Relaxed structures from a DFT study of Cl on O's site in amorphous InGaZnO4 of low density (4.75 g/cm³)

They can include metastable forms and reference structures, such as a clean host or a free molecule. Learned potentials proposed many of the starting structures, and made any amorphous part.

A periodic cell (ClGa24In24O95Zn24, charge +1), relaxed in r2SCAN:
168
Lattice="13.7055 0 0 0 13.7055 0 0 0 13.7055" pbc="T T T"
O 2.189 12.709 0.023
In 6.914 1.419 0.056
Zn 12.088 11.391 0.051
O 7.523 8.231 0.161
Zn 1.09 10.908 0.226
Ga 7.621 6.399 0.345
O 13.06 1.026 0.397
Ga 3.134 8.331 0.353
O 4.873 7.982 0.66
In 3.974 11.485 0.797
O 10.333 11.532 0.75
O 6.267 5.259 0.906
Ga 10.337 7.49 0.876
O 8.554 0.502 0.954
Zn 3.722 2.045 1.025
O 11.771 6.301 0.985
O 5.867 10.662 1.022
In 0.045 6.941 1.091
In 10.32 4.425 1.172
O 2.132 7.107 1.244
O 2.501 9.961 1.15
O 5.557 2.259 1.303
O 9.137 6.127 1.297
In 1.012 0.153 1.393
O 13.506 12.024 1.378
Ga 6.402 8.95 1.529
Zn 12.183 1.929 1.775
O 8.714 3.142 1.93
Zn 4.995 6.444 1.886
Zn 6.766 3.736 2.002
O 2.228 1.71 2.108
O 10.585 8.665 2.197
O 13.497 8.688 2.256
O 11.767 3.659 2.371
In 9.743 10.548 2.392
Ga 9.114 1.44 2.512
O 7.827 9.786 2.562
O 3.869 12.313 2.694
O 0.57 5.713 2.784
O 10.828 0.903 2.851
O 3.791 5.348 2.896
Zn 1.604 9.152 2.85
Ga 2.288 6.341 2.996
O 6.056 7.731 2.973
Ga 12.048 8.737 3.374
In 13.289 11.789 3.446
O 1.199 13.34 3.501
O 13.323 1.861 3.6
In 13.389 4.091 3.629
O 11.612 10.573 3.672
O 6.242 3.897 3.805
O 2.537 7.893 3.931
Ga 2.479 12.022 3.867
O 1.269 10.684 3.969
In 1.736 1.594 4.146
O 8.258 1.08 4.159
O 9.093 11.464 4.226
Zn 5.068 12.677 4.181
Ga 7.56 10.296 4.273
Ga 11.899 0.958 4.39
Zn 4.762 4.884 4.464
O 1.444 3.579 4.701
O 5.417 0.795 4.787
Ga 5.922 7.877 4.787
In 6.796 2.383 4.931
O 6.535 11.719 4.887
O 12.278 12.95 4.858
O 11.865 8.065 5.001
Zn 10.83 11.679 5.147
O 12.34 4.929 5.209
In 8.09 13.061 5.312
O 3.368 12.496 5.372
O 7.304 8.973 5.471
O 5.684 6.263 5.631
O 4.671 8.98 5.587
O 11.348 1.764 5.953
In 12.975 6.78 6.004
In 2.767 8.318 6.016
O 2.761 1.723 6.129
In 11.011 3.774 6.134
Cl 8.529 3.993 6.122
O 3.871 4.415 6.172
O 1.285 6.832 6.2
Ga 4.519 1.102 6.336
Ga 2.26 3.587 6.348
O 9.867 12.643 6.555
Zn 6.014 9.91 6.72
O 5.916 2.353 6.959
O 2.058 10.015 7.046
Ga 3.077 11.608 6.961
Ga 4.649 5.858 7.085
O 7.304 13.409 7.301
Zn 10.835 0.474 7.355
O 4.74 11.115 7.508
O 3.462 7.066 7.738
O 4.48 0.029 7.785
O 1.349 4.113 7.83
O 10.8 4.759 7.918
Zn 8.767 11.981 7.991
Zn 7.561 1.408 8.116
O 13.097 6.54 8.091
O 7.233 10.795 8.09
Ga 5.896 12.373 8.123
In 1.514 6.21 8.213
O 1.925 12.458 8.182
O 9.5 1.638 8.312
Ga 5.388 3.187 8.58
Zn 9.533 3.569 8.644
O 5.257 5.014 8.637
In 2.689 0.668 8.728
O 0.752 1.344 8.963
In 1.496 10.5 9.033
Zn 0.28 3.145 9.141
Ga 11.945 5.604 9.123
O 11.593 13.499 9.069
O 3.877 2.427 9.303
O 6.86 2.533 9.554
Zn 13.586 13.463 9.607
O 9.165 11.761 9.849
Zn 7.798 10.25 9.901
O 13.36 11.448 9.931
O 3.311 10.638 10.007
O 5.979 12.637 9.955
Zn 10.244 0.938 10.069
O 12.671 4.17 10.057
O 2.133 6.071 10.197
O 0.707 8.873 10.162
In 11.181 11.737 10.203
In 4.157 5.738 10.331
O 8.66 8.529 10.39
O 9.461 3.602 10.494
O 11.235 6.656 10.463
O 11.413 9.708 10.747
O 3.192 0.131 10.769
O 5.16 7.439 10.836
Zn 4.204 12.182 10.756
Ga 8.017 2.676 11.044
Ga 10.331 8.226 10.976
O 8.555 0.829 11.147
Ga 13.233 9.882 11.092
In 4.276 9.317 11.209
Ga 7.053 13.424 11.164
Zn 11.267 3.439 11.275
O 6.42 9.816 11.286
O 11.463 1.57 11.424
In 4.293 2.074 11.353
Zn 1.368 7.413 11.39
O 0.4 0.061 11.605
O 4.677 4.138 11.581
In 7.095 7.847 11.62
O 5.824 0.8 12.096
Ga 2.106 0.203 12.262
O 7.501 5.95 12.257
O 2.723 8.478 12.308
O 11.345 12.696 12.263
Ga 12.535 0.526 12.404
In 11.871 6.114 12.434
O 4.436 11.268 12.477
O 7.641 12.33 12.529
O 7.442 3.107 12.696
Zn 6.155 4.585 12.669
O 0.046 6.867 12.687
O 10.47 7.761 12.775
O 13.379 10.318 12.845
Zn 6.397 10.908 12.898
O 2.954 1.717 12.951
O 11.101 4.285 12.961
In 9.45 12.933 13.238

A periodic cell (ClGa24In24O95Zn24, charge +1), relaxed in HSE06:
168
Lattice="13.7055 0 0 0 13.7055 0 0 0 13.7055" pbc="T T T"
In 6.917 1.434 0.045
O 2.182 12.731 0.023
Zn 12.085 11.392 0.062
O 7.51 8.231 0.158
Zn 1.09 10.938 0.217
Ga 7.63 6.407 0.342
O 13.056 1.022 0.411
Ga 3.137 8.334 0.351
O 4.869 8 0.685
In 3.98 11.466 0.801
O 10.326 11.505 0.777
O 8.542 0.505 0.944
O 6.283 5.27 0.909
Ga 10.359 7.49 0.885
Zn 3.709 2.068 1.014
O 11.786 6.306 0.987
O 5.872 10.665 1.025
In 0.058 6.922 1.098
O 2.496 9.965 1.13
In 10.325 4.429 1.168
O 5.555 2.268 1.275
O 9.153 6.128 1.276
O 2.133 7.13 1.259
In 1.009 0.157 1.392
O 13.502 12.033 1.385
Ga 6.408 8.956 1.535
Zn 12.186 1.938 1.792
O 8.723 3.136 1.909
Zn 5.013 6.457 1.891
Zn 6.768 3.738 2.002
O 2.221 1.708 2.099
O 10.585 8.647 2.224
O 13.49 8.642 2.284
O 11.771 3.68 2.36
In 9.754 10.523 2.42
Ga 9.104 1.44 2.509
O 7.834 9.796 2.565
O 0.6 5.673 2.749
O 3.859 12.31 2.679
Zn 1.596 9.149 2.849
O 10.817 0.927 2.862
O 3.806 5.372 2.907
Ga 2.294 6.344 2.997
O 6.067 7.746 2.987
Ga 12.049 8.726 3.399
In 13.287 11.799 3.444
O 1.192 13.36 3.494
O 13.306 1.881 3.606
In 13.365 4.117 3.637
O 11.63 10.566 3.676
O 6.255 3.871 3.809
O 2.51 7.887 3.949
O 1.265 10.705 3.937
Ga 2.47 12.043 3.853
In 1.715 1.621 4.121
O 8.246 1.067 4.156
O 9.11 11.441 4.243
Zn 5.064 12.681 4.167
Ga 7.561 10.296 4.276
Ga 11.894 0.968 4.395
Zn 4.789 4.882 4.462
O 1.407 3.588 4.699
O 5.402 0.798 4.778
Ga 5.938 7.864 4.802
O 6.556 11.74 4.843
O 12.271 12.956 4.84
In 6.786 2.36 4.931
O 11.856 8.075 5.033
O 12.32 4.947 5.217
Zn 10.845 11.665 5.162
In 8.105 13.049 5.306
O 3.363 12.482 5.359
O 7.302 8.981 5.475
O 5.712 6.25 5.643
O 4.674 8.933 5.62
O 11.358 1.782 5.956
In 12.94 6.791 6.046
In 2.755 8.313 6.022
O 2.759 1.741 6.064
In 11.006 3.783 6.141
Cl 8.538 3.994 6.095
O 3.856 4.43 6.15
O 1.241 6.877 6.229
Ga 4.497 1.103 6.317
Ga 2.257 3.591 6.323
O 9.865 12.647 6.554
Zn 6.006 9.877 6.75
O 5.899 2.349 6.943
Ga 3.079 11.607 6.952
Ga 4.646 5.852 7.075
O 2.066 10.014 7.051
O 7.303 13.401 7.29
Zn 10.829 0.483 7.359
O 4.747 11.132 7.483
O 3.449 7.049 7.712
O 4.464 0.035 7.767
O 1.364 4.114 7.816
O 10.788 4.765 7.917
Zn 8.764 11.96 7.984
Zn 7.571 1.401 8.106
O 13.093 6.519 8.112
O 7.224 10.787 8.101
Ga 5.896 12.376 8.119
In 1.514 6.2 8.204
O 1.944 12.441 8.193
O 9.505 1.656 8.301
Ga 5.386 3.177 8.571
Zn 9.502 3.593 8.643
O 5.223 4.999 8.631
In 2.706 0.638 8.763
O 0.784 1.335 8.969
In 1.514 10.493 9.035
Zn 0.305 3.142 9.13
Ga 11.935 5.587 9.136
O 11.584 13.501 9.085
O 3.902 2.396 9.323
O 6.885 2.571 9.514
Zn 13.575 13.477 9.613
O 9.194 11.723 9.828
Zn 7.815 10.228 9.899
O 13.357 11.452 9.926
O 5.968 12.652 9.949
O 12.666 4.144 10.04
O 3.326 10.613 10.007
Zn 10.239 0.955 10.072
O 2.149 6.077 10.177
O 0.72 8.894 10.177
In 11.188 11.738 10.211
In 4.16 5.735 10.331
O 8.672 8.508 10.402
O 9.466 3.593 10.494
O 11.246 6.649 10.481
O 11.421 9.709 10.743
O 3.187 0.114 10.79
O 5.175 7.431 10.808
Zn 4.202 12.165 10.77
Ga 8.012 2.679 11.024
Ga 10.347 8.223 10.984
O 8.521 0.837 11.093
Ga 13.236 9.899 11.088
In 4.289 9.299 11.2
Ga 7.038 13.432 11.164
Zn 11.269 3.438 11.29
O 6.423 9.798 11.29
In 4.289 2.084 11.366
Zn 1.375 7.407 11.389
O 11.441 1.567 11.451
O 0.38 0.08 11.616
O 4.671 4.146 11.584
In 7.097 7.837 11.607
O 5.821 0.813 12.098
Ga 2.088 0.219 12.263
O 7.497 5.959 12.259
O 2.766 8.437 12.3
O 11.317 12.698 12.288
Ga 12.517 0.528 12.422
In 11.883 6.127 12.449
O 4.434 11.249 12.49
O 7.646 12.333 12.515
O 7.43 3.102 12.67
Zn 6.156 4.591 12.674
O 0.063 6.841 12.7
O 10.498 7.778 12.787
O 13.381 10.336 12.837
O 2.94 1.737 12.934
Zn 6.399 10.903 12.896
O 11.107 4.309 12.965
In 9.433 12.889 13.282

A periodic cell (ClGa24In24O95Zn24, charge -1), relaxed in r2SCAN:
168
Lattice="13.7055 0 0 0 13.7055 0 0 0 13.7055" pbc="T T T"
Zn 12.04 11.413 0.009
In 6.905 1.477 0.138
O 7.547 8.158 0.191
Zn 1.026 10.763 0.248
O 13.127 0.905 0.33
Ga 7.642 6.312 0.386
Ga 3.124 8.242 0.366
O 4.88 8.021 0.703
O 10.286 11.655 0.667
Ga 10.327 7.493 0.8
In 3.952 11.374 0.797
O 8.62 0.583 0.876
Zn 3.567 1.953 0.902
O 6.204 5.254 0.907
O 11.787 6.324 0.973
O 5.893 10.652 1.012
In 0.103 6.801 1.147
In 10.528 4.443 1.179
O 2.228 6.919 1.236
O 2.458 9.86 1.159
O 5.378 2.245 1.252
O 9.196 6.082 1.28
In 1.011 0 1.388
O 13.477 11.904 1.396
Ga 6.461 8.957 1.548
Zn 12.366 1.862 1.766
Zn 5.023 6.525 1.944
O 10.602 8.762 2.023
O 2.195 1.584 2.098
O 12.159 3.677 2.131
Zn 6.003 3.79 2.145
O 9.125 3.164 2.199
O 13.506 8.599 2.234
In 9.726 10.645 2.31
Ga 9.324 1.319 2.449
O 7.863 9.786 2.571
O 3.83 12.172 2.708
O 11.041 0.791 2.785
O 0.686 5.657 2.862
Zn 1.581 9.021 2.896
O 4.011 5.254 2.998
Ga 2.433 6.205 3.027
O 6.127 7.742 3.001
Ga 11.993 8.732 3.29
In 13.226 11.731 3.483
O 1.177 13.237 3.499
O 13.408 1.81 3.668
In 13.485 4.019 3.707
O 11.518 10.557 3.663
O 6.56 3.923 3.899
O 2.675 7.816 3.879
Ga 2.421 11.881 3.858
O 1.19 10.565 3.976
O 8.995 11.704 4.033
O 8.463 1.243 4.082
In 1.808 1.496 4.16
In 8.474 3.44 4.334
Ga 7.628 10.4 4.27
Zn 4.981 12.592 4.259
Ga 11.953 0.948 4.446
O 1.604 3.534 4.636
Zn 5.071 4.844 4.644
O 11.819 7.913 4.849
Ga 5.974 7.966 4.814
O 5.704 0.561 4.877
O 12.268 12.91 4.901
O 6.494 11.656 4.993
Zn 10.633 11.892 5.047
O 12.401 4.827 5.245
In 7.718 13.406 5.268
O 3.279 12.41 5.35
O 7.372 9.042 5.453
O 4.687 9.094 5.519
O 5.715 6.389 5.721
O 11.387 1.813 5.942
In 10.713 3.858 5.903
In 12.983 6.711 5.917
O 2.971 1.737 6.014
In 2.817 8.337 5.982
O 1.292 6.891 6.137
O 3.951 4.496 6.199
Ga 4.791 1.203 6.306
Ga 2.398 3.565 6.292
O 9.668 12.814 6.451
Zn 6.032 10.069 6.637
O 2.048 10.011 7.032
Ga 3.06 11.621 6.986
O 5.913 2.422 7.147
Ga 4.691 5.912 7.18
Zn 10.699 0.584 7.285
Cl 7.813 4.819 7.434
O 7.224 13.473 7.397
O 4.697 11.122 7.584
O 4.443 0.037 7.707
O 3.456 7.139 7.708
O 1.442 4.112 7.751
O 10.908 4.601 7.835
Zn 8.679 12.091 7.924
O 13.119 6.53 8.023
Zn 7.478 1.576 8.071
In 1.537 6.213 8.139
O 7.195 10.831 8.091
O 1.898 12.448 8.216
Ga 5.84 12.426 8.159
O 9.394 1.726 8.28
Zn 9.36 3.761 8.61
In 2.724 0.677 8.699
Ga 5.356 3.221 8.699
O 0.773 1.344 8.848
O 5.072 5.033 8.78
Zn 0.311 3.152 9.016
Ga 11.965 5.54 9.013
In 1.472 10.468 9.011
O 11.547 13.579 9.006
O 3.81 2.443 9.382
Zn 13.568 13.466 9.456
O 6.713 2.448 9.801
Zn 7.796 10.221 9.847
O 13.302 11.442 9.828
O 9.133 11.746 9.772
Zn 10.23 1.122 9.999
O 12.747 4.171 10.016
O 3.259 10.555 10.041
O 5.918 12.658 10.004
In 11.138 11.787 10.091
O 2.069 6.098 10.164
O 0.65 8.88 10.168
O 11.268 6.63 10.375
O 8.638 8.482 10.36
O 9.539 3.42 10.463
In 4.049 5.696 10.486
O 3.204 0.068 10.748
O 11.353 9.721 10.664
Zn 4.166 12.101 10.749
Ga 10.334 8.193 10.883
O 5.14 7.366 10.953
Ga 13.157 9.924 11.033
Ga 8.04 2.65 11.105
Zn 11.364 3.44 11.236
In 4.273 9.258 11.232
Ga 7 13.44 11.206
O 8.574 0.777 11.261
O 6.424 9.764 11.272
In 4.307 2.014 11.364
Zn 1.316 7.433 11.371
O 0.393 0.012 11.476
O 11.443 1.564 11.459
In 7.111 7.808 11.643
O 4.594 4.098 11.724
Ga 2.066 0.112 12.201
O 5.798 0.774 12.229
O 11.36 12.668 12.159
Ga 12.561 0.475 12.327
O 7.518 5.907 12.284
O 2.712 8.409 12.325
In 11.917 6.137 12.367
O 4.421 11.18 12.479
O 7.626 12.291 12.509
Zn 6.157 4.562 12.66
O 0.095 6.812 12.731
O 10.485 7.735 12.694
O 7.492 3.124 12.769
O 13.321 10.328 12.793
O 2.846 1.669 12.868
O 11.128 4.327 12.896
Zn 6.397 10.879 12.875
In 9.447 13.036 13.055
O 2.167 12.615 13.678

A periodic cell (ClGa24In24O95Zn24, charge -1), relaxed in HSE06:
168
Lattice="13.7055 0 0 0 13.7055 0 0 0 13.7055" pbc="T T T"
Zn 12.037 11.417 0.016
In 6.903 1.477 0.121
O 7.529 8.156 0.182
Zn 1.033 10.816 0.233
O 13.124 0.919 0.341
Ga 7.649 6.321 0.376
Ga 3.126 8.25 0.36
O 4.871 8.035 0.723
O 10.269 11.614 0.671
Ga 10.35 7.489 0.811
In 3.962 11.357 0.806
O 8.607 0.585 0.867
Zn 3.563 1.973 0.904
O 6.219 5.261 0.905
O 11.799 6.32 0.972
O 5.895 10.651 1.016
In 0.11 6.788 1.148
O 2.453 9.87 1.136
O 5.387 2.243 1.237
In 10.527 4.447 1.176
O 2.222 6.951 1.246
O 9.207 6.083 1.257
In 1.004 0.017 1.388
O 13.472 11.929 1.398
Ga 6.464 8.957 1.551
Zn 12.361 1.88 1.779
Zn 5.038 6.53 1.943
O 2.188 1.592 2.092
O 12.135 3.693 2.15
Zn 6.027 3.786 2.131
O 10.598 8.731 2.063
O 9.127 3.163 2.192
O 13.497 8.551 2.267
In 9.738 10.615 2.324
Ga 9.313 1.321 2.445
O 7.865 9.787 2.566
O 3.825 12.181 2.692
O 11.029 0.809 2.786
O 0.713 5.609 2.811
Zn 1.574 9.023 2.891
O 4.013 5.269 2.993
Ga 2.434 6.209 3.019
O 6.13 7.75 3.01
Ga 11.997 8.725 3.322
In 13.227 11.745 3.477
O 1.176 13.262 3.492
O 13.393 1.83 3.668
In 13.46 4.044 3.715
O 11.544 10.555 3.65
Ga 2.416 11.908 3.841
O 6.579 3.921 3.886
O 2.639 7.806 3.898
O 1.19 10.592 3.937
O 9.023 11.663 4.034
O 8.452 1.235 4.075
In 1.788 1.527 4.138
In 8.482 3.436 4.326
Ga 7.637 10.392 4.267
Zn 4.981 12.587 4.255
Ga 11.945 0.959 4.442
O 1.559 3.54 4.649
Zn 5.087 4.843 4.631
Ga 5.985 7.952 4.824
O 5.704 0.554 4.885
O 11.824 7.953 4.904
O 12.265 12.92 4.881
O 6.516 11.667 4.958
Zn 10.642 11.883 5.057
O 12.374 4.868 5.234
O 3.28 12.383 5.339
In 7.708 13.41 5.267
O 7.371 9.043 5.451
O 4.688 9.053 5.543
O 5.735 6.374 5.725
O 11.382 1.826 5.935
In 10.71 3.873 5.906
O 2.98 1.751 5.951
In 12.957 6.73 5.963
In 2.811 8.322 5.992
O 3.944 4.499 6.172
O 1.257 6.92 6.168
Ga 4.78 1.206 6.297
Ga 2.4 3.564 6.275
O 9.657 12.819 6.442
Zn 6.032 10.047 6.65
O 2.056 9.997 7.042
Ga 3.059 11.607 6.974
O 5.897 2.42 7.15
Ga 4.694 5.892 7.167
Zn 10.683 0.595 7.28
O 7.218 13.47 7.391
Cl 7.816 4.841 7.45
O 4.704 11.139 7.559
O 4.429 0.049 7.701
O 1.458 4.107 7.743
O 3.451 7.109 7.688
O 10.902 4.615 7.831
Zn 8.672 12.077 7.913
O 13.122 6.516 8.048
Zn 7.473 1.577 8.063
In 1.54 6.198 8.134
O 7.187 10.825 8.096
O 1.918 12.426 8.219
Ga 5.834 12.433 8.156
O 9.39 1.734 8.28
Zn 9.362 3.77 8.62
In 2.733 0.642 8.734
Ga 5.351 3.205 8.708
O 5.05 5.012 8.769
O 0.798 1.33 8.858
Zn 0.332 3.145 9.011
Ga 11.962 5.529 9.026
In 1.491 10.463 9.016
O 11.536 13.571 9.014
O 3.82 2.413 9.403
Zn 13.546 13.483 9.468
O 9.161 11.714 9.749
O 6.724 2.456 9.789
Zn 7.811 10.203 9.838
O 13.299 11.447 9.831
Zn 10.222 1.12 10.004
O 12.745 4.151 10.005
O 3.279 10.537 10.038
O 5.911 12.667 9.999
In 11.145 11.783 10.097
O 2.088 6.102 10.15
O 0.666 8.902 10.184
O 11.276 6.623 10.393
O 8.651 8.468 10.372
O 9.54 3.415 10.47
In 4.059 5.701 10.473
O 11.364 9.719 10.666
O 3.194 0.051 10.771
Zn 4.168 12.089 10.767
O 5.154 7.364 10.92
Ga 10.349 8.191 10.893
Ga 13.163 9.938 11.034
Ga 8.039 2.644 11.096
In 4.286 9.246 11.222
Ga 6.989 13.451 11.202
O 8.558 0.776 11.25
Zn 11.366 3.438 11.25
O 6.427 9.75 11.275
In 4.294 2.028 11.38
Zn 1.324 7.426 11.371
O 0.377 0.024 11.494
O 11.45 1.564 11.454
In 7.113 7.8 11.626
O 4.594 4.11 11.714
Ga 2.051 0.128 12.207
O 5.792 0.79 12.22
O 11.333 12.681 12.181
Ga 12.546 0.484 12.345
O 7.515 5.915 12.28
O 2.752 8.374 12.312
In 11.923 6.144 12.38
O 4.415 11.162 12.493
O 7.615 12.3 12.503
Zn 6.159 4.566 12.66
O 0.102 6.794 12.737
O 10.51 7.747 12.707
O 7.48 3.115 12.755
O 13.325 10.346 12.79
O 2.84 1.684 12.864
O 11.143 4.34 12.905
Zn 6.397 10.872 12.875
In 9.427 12.999 13.086
O 2.16 12.639 13.685
